Relaxed crystal structures

CaPtOF2 (P-3m1), relaxed in r2SCAN:
{"group": "P-3m1", "cell": {"a": 3.463, "c": 13.793}, "sites": [["Ca", "2c", 0, 0, 0.1628], ["Pt", "2d", "1/3", "2/3", 0.4436], ["O", "2c", 0, 0, 0.3912], ["F", "2d", "1/3", "2/3", 0.2338], ["F", "2d", "1/3", "2/3", 0.9102]]}

CaPtOF2 (Ama2), relaxed in r2SCAN:
{"group": "Ama2", "cell": {"a": 5.554, "b": 12.198, "c": 4.072}, "sites": [["O", "4a", 0, 0, 0], ["Pt", "4b", 0.25, 0.0792, 0.2468], ["F", "8c", -0.0129, 0.1778, 0.4549], ["Ca", "4b", 0.25, 0.8427, -0.0728]]}

CaPtOF2 (Pmn21), relaxed in r2SCAN:
{"group": "Pmn2_1", "cell": {"a": 5.392, "b": 48.949, "c": 4.02}, "sites": [["Pt", "2a", 0, 0, 0.2267], ["Pt", "2a", 0, 0.0476, 0.7267], ["Pt", "2a", 0.5, 0.0476, 0.2265], ["Pt", "2a", 0, 0.0951, 0.2281], ["Pt", "2a", 0.5, 0.0953, 0.7261], ["Pt", "2a", 0, 0.1419, 0.739], ["Pt", "2a", 0.5, 0.1432, 0.2256], ["Pt", "2a", 0, 0.1865, 0.25], ["O", "4b", 0.25, 0.0238, 0.4767], ["O", "4b", 0.2502, 0.0714, -0.0233], ["O", "4b", 0.2498, 0.119, 0.4776], ["O", "4b", 0.2488, 0.1661, -0.0156], ["Ca", "2a", 0.5, 0.2081, 0.9521], ["F", "4b", 0.2646, 0.2115, 0.4716], ["Ca", "2a", 0, 0.2502, 0.4669], ["F", "4b", 0.2488, 0.2491, 0.9653], ["Ca", "2a", 0.5, 0.2876, 0.9662], ["F", "4b", 0.2536, 0.288, 0.466], ["Ca", "2a", 0, 0.3266, 0.4661], ["F", "4b", 0.2463, 0.3264, 0.9661], ["Ca", "2a", 0.5, 0.365, 0.9661], ["F", "4b", 0.2538, 0.3651, 0.4661], ["Ca", "2a", 0, 0.4036, 0.4662], ["F", "4b", 0.2462, 0.4036, 0.9662], ["Ca", "2a", 0.5, 0.4422, 0.9662], ["F", "4b", 0.2538, 0.4422, 0.4662], ["Ca", "2a", 0, 0.4807, 0.4662], ["F", "4b", 0.2462, 0.4807, 0.9662]]}

PtO (Pmmm), relaxed in r2SCAN:
{"group": "Pmmm", "cell": {"a": 5.717, "b": 5.482, "c": 6.702}, "sites": [["Pt", "2o", 0.5, 0.2516, 0], ["Pt", "2r", 0, 0.5, 0.189], ["Pt", "4z", 0.2715, 0.2431, 0.5], ["O", "8A", 0.2468, 0.2445, 0.2053]]}

PtO (Pmmm), relaxed in r2SCAN:
{"group": "Pmmm", "cell": {"a": 3.028, "b": 2.719, "c": 6.426}, "sites": [["Pt", "1b", 0.5, 0, 0], ["Pt", "1c", 0, 0, 0.5], ["O", "2q", 0, 0, 0.1981]]}

CaPtOF2 (Pmm2), relaxed in r2SCAN:
{"group": "Pmm2", "cell": {"a": 5.552, "b": 5.486, "c": 35.239}, "sites": [["Ca", "1a", 0, 0, 0], ["Ca", "1d", 0.5, 0.5, -0.0046], ["O", "4i", 0.2586, 0.2552, 0.0394], ["Pt", "1b", 0, 0.5, 0.0435], ["Pt", "2h", 0.5, 0.2448, 0.081], ["Pt", "1b", 0, 0.5, 0.1171], ["O", "4i", 0.2455, 0.2411, 0.1209], ["Pt", "4i", 0.2673, 0.2405, 0.1768], ["O", "4i", 0.2471, 0.2426, 0.2329], ["Pt", "1b", 0, 0.5, 0.2366], ["Pt", "2h", 0.5, 0.2481, 0.273], ["Pt", "1b", 0, 0.5, 0.3089], ["O", "4i", 0.244, 0.2387, 0.3124], ["Pt", "4i", 0.2611, 0.2446, 0.3678], ["F", "4i", 0.25, 0.2495, 0.4253], ["Ca", "1b", 0, 0.5, 0.4621], ["Ca", "1c", 0.5, 0, 0.4623], ["F", "4i", 0.2499, 0.2501, 0.5003], ["Ca", "1a", 0, 0, 0.5385], ["Ca", "1d", 0.5, 0.5, 0.5385], ["F", "4i", 0.25, 0.25, 0.5768], ["Ca", "1b", 0, 0.5, 0.6151], ["Ca", "1c", 0.5, 0, 0.6151], ["F", "4i", 0.25, 0.25, 0.6533], ["Ca", "1a", 0, 0, 0.6916], ["Ca", "1d", 0.5, 0.5, 0.6916], ["F", "4i", 0.25, 0.25, 0.7299], ["Ca", "1b", 0, 0.5, 0.7682], ["Ca", "1c", 0.5, 0, 0.7682], ["F", "4i", 0.2499, 0.25, 0.8065], ["Ca", "1a", 0, 0, 0.8448], ["Ca", "1d", 0.5, 0.5, 0.8447], ["F", "4i", 0.2505, 0.25, 0.8831], ["Ca", "1b", 0, 0.5, 0.9212], ["Ca", "1c", 0.5, 0, 0.9215], ["F", "4i", 0.2469, 0.2492, 0.9596]]}

CaPtOF2 (Pmm2), relaxed in r2SCAN:
{"group": "Pmm2", "cell": {"a": 5.585, "b": 5.577, "c": 34.326}, "sites": [["F", "4i", 0.2505, 0.2382, 0], ["Pt", "2e", 0.2515, 0, 0.0447], ["O", "4i", 0.2443, 0.2397, 0.0873], ["Pt", "1b", 0, 0.5, 0.0852], ["Pt", "2h", 0.5, 0.2518, 0.1288], ["Ca", "1a", 0, 0, 0.1295], ["O", "4i", 0.2464, 0.2413, 0.1705], ["Pt", "1b", 0, 0.5, 0.1734], ["Pt", "2e", 0.2577, 0, 0.2139], ["O", "4i", 0.245, 0.2397, 0.2573], ["Pt", "1b", 0, 0.5, 0.2549], ["Pt", "2h", 0.5, 0.2537, 0.2989], ["Ca", "1a", 0, 0, 0.3001], ["O", "4i", 0.2431, 0.2412, 0.3393], ["Pt", "1b", 0, 0.5, 0.3348], ["Pt", "4i", 0.2594, 0.2448, 0.397], ["F", "4i", 0.2503, 0.2496, 0.4557], ["Ca", "1b", 0, 0.5, 0.4927], ["Ca", "1c", 0.5, 0, 0.4929], ["F", "4i", 0.2499, 0.2501, 0.5321], ["Ca", "1a", 0, 0, 0.5707], ["Ca", "1d", 0.5, 0.5, 0.5707], ["F", "4i", 0.25, 0.25, 0.6101], ["Ca", "1b", 0, 0.5, 0.6489], ["Ca", "1c", 0.5, 0, 0.6489], ["F", "4i", 0.25, 0.25, 0.6883], ["Ca", "1a", 0, 0, 0.727], ["Ca", "1d", 0.5, 0.5, 0.727], ["F", "4i", 0.25, 0.2501, 0.7664], ["Ca", "1b", 0, 0.5, 0.8052], ["Ca", "1c", 0.5, 0, 0.8051], ["F", "4i", 0.2502, 0.2496, 0.8446], ["Ca", "1a", 0, 0, 0.8834], ["Ca", "1d", 0.5, 0.5, 0.8833], ["F", "4i", 0.2487, 0.2521, 0.9227], ["Ca", "1b", 0, 0.5, 0.9641], ["Ca", "1c", 0.5, 0, 0.9584]]}

CaPtOF2 (Pmmm), relaxed in r2SCAN:
{"group": "Pmmm", "cell": {"a": 5.61, "b": 5.58, "c": 34.365}, "sites": [["Pt", "4y", 0.2686, 0.2414, 0], ["O", "8A", 0.2451, 0.243, 0.0584], ["Pt", "2r", 0, 0.5, 0.0617], ["Pt", "4v", 0.5, 0.2529, 0.0992], ["Ca", "2q", 0, 0, 0.0966], ["O", "8A", 0.2432, 0.2386, 0.1406], ["Pt", "2r", 0, 0.5, 0.1431], ["Pt", "4w", 0.2509, 0, 0.1832], ["F", "8A", 0.2503, 0.2385, 0.228], ["Ca", "2r", 0, 0.5, 0.2635], ["Ca", "2s", 0.5, 0, 0.2691], ["F", "8A", 0.2489, 0.252, 0.3051], ["Ca", "2q", 0, 0, 0.344], ["Ca", "2t", 0.5, 0.5, 0.3441], ["F", "8A", 0.2502, 0.2497, 0.383], ["Ca", "2r", 0, 0.5, 0.422], ["Ca", "2s", 0.5, 0, 0.4221], ["F", "8A", 0.25, 0.2501, 0.461], ["Ca", "1c", 0, 0, 0.5], ["Ca", "1h", 0.5, 0.5, 0.5]]}

CaPtOF2 (Pmm2), relaxed in r2SCAN:
{"group": "Pmm2", "cell": {"a": 5.516, "b": 5.543, "c": 35.201}, "sites": [["Ca", "1a", 0, 0, 0], ["Ca", "1d", 0.5, 0.5, -0.0048], ["O", "4i", 0.2563, 0.2581, 0.0397], ["Pt", "1b", 0, 0.5, 0.0438], ["Pt", "2h", 0.5, 0.2488, 0.0814], ["O", "4i", 0.2424, 0.2491, 0.1211], ["Pt", "2e", 0.2499, 0, 0.1619], ["Pt", "2f", 0.2506, 0.5, 0.1619], ["Pt", "2g", 0, 0.2491, 0.22], ["Pt", "2h", 0.5, 0.2489, 0.22], ["O", "4i", 0.2502, 0.2563, 0.2613], ["Pt", "2e", 0.2517, 0, 0.3003], ["O", "4i", 0.251, 0.2494, 0.3412], ["Pt", "1b", 0, 0.5, 0.342], ["Pt", "2h", 0.5, 0.2503, 0.3806], ["F", "4i", 0.2605, 0.2499, 0.4244], ["Ca", "1b", 0, 0.5, 0.4596], ["Ca", "1c", 0.5, 0, 0.465], ["F", "4i", 0.248, 0.2513, 0.5002], ["Ca", "1a", 0, 0, 0.5388], ["Ca", "1d", 0.5, 0.5, 0.5387], ["F", "4i", 0.2503, 0.2498, 0.5767], ["Ca", "1b", 0, 0.5, 0.6153], ["Ca", "1c", 0.5, 0, 0.6154], ["F", "4i", 0.2499, 0.25, 0.6533], ["Ca", "1a", 0, 0, 0.6919], ["Ca", "1d", 0.5, 0.5, 0.6919], ["F", "4i", 0.25, 0.25, 0.7298], ["Ca", "1b", 0, 0.5, 0.7684], ["Ca", "1c", 0.5, 0, 0.7684], ["F", "4i", 0.25, 0.2499, 0.8064], ["Ca", "1a", 0, 0, 0.8451], ["Ca", "1d", 0.5, 0.5, 0.845], ["F", "4i", 0.2502, 0.2503, 0.883], ["Ca", "1b", 0, 0.5, 0.9217], ["Ca", "1c", 0.5, 0, 0.9216], ["F", "4i", 0.2484, 0.248, 0.9595]]}

CaPtOF2 (P21/c), relaxed in r2SCAN:
{"group": "P2_1/c", "cell": {"a": 38.756, "b": 4.033, "c": 6.819, "beta": 94.87}, "sites": [["Ca", "4e", 0.0394, 0, 0.3539], ["Ca", "4e", 0.1181, 0.0001, 0.0616], ["Ca", "4e", 0.1969, 0.5015, 0.2694], ["Ca", "4e", 0.276, 0.0189, 0.4784], ["Pt", "4e", 0.3404, 0.7362, 0.735], ["Pt", "4e", 0.3854, 0.2485, 0.0561], ["Pt", "4e", 0.4307, 0.683, 0.9078], ["Pt", "4e", 0.4776, 0.1928, 0.5605], ["O", "4e", 0.3393, 0.0159, 0.4859], ["O", "4e", 0.3843, 0.5173, 0.3048], ["O", "4e", 0.4307, 0.0115, 0.1392], ["O", "4e", 0.478, 0.5051, 0.3253], ["F", "4e", 0.0205, 0, 0.678], ["F", "4e", 0.0583, 0, 0.0298], ["F", "4e", 0.0992, 0.5, 0.8858], ["F", "4e", 0.137, -0.0001, 0.7375], ["F", "4e", 0.178, 0.5001, 0.5936], ["F", "4e", 0.216, 0.0012, 0.4455], ["F", "4e", 0.2564, 0.4978, 0.3012], ["F", "4e", 0.2926, 0.5095, 0.6524]]}
